Relaxed surfaces of Ti5Sn2H8 (P4/mmm)

Miller indices refer to the conventional cell with roughly a = 3.2 Å, c = 14.7 Å. A slab's termination, or an adsorbate's site, needn't be the most stable one. Unless it was free, the lattice is the bulk crystal's, which may come from another functional.

A (001) slab (8 H, 2 Sn and 5 Ti atoms), relaxed in PBEsol:
15
Lattice="3.141 0 0 0 3.141 0 0 0 26.927" pbc="T T F"
Sn 1.57 1.57 7.125
Ti 0 0 9.176
H 1.57 0 10.227
H 0 1.57 10.227
Ti 1.57 1.57 11.338
H 1.57 0 12.395
H 0 1.57 12.395
Ti 0 0 13.464
H 1.57 0 14.532
H 0 1.57 14.532
Ti 1.57 1.57 15.589
H 1.57 0 16.7
H 0 1.57 16.7
Ti 0 0 17.751
Sn 1.57 1.57 19.802
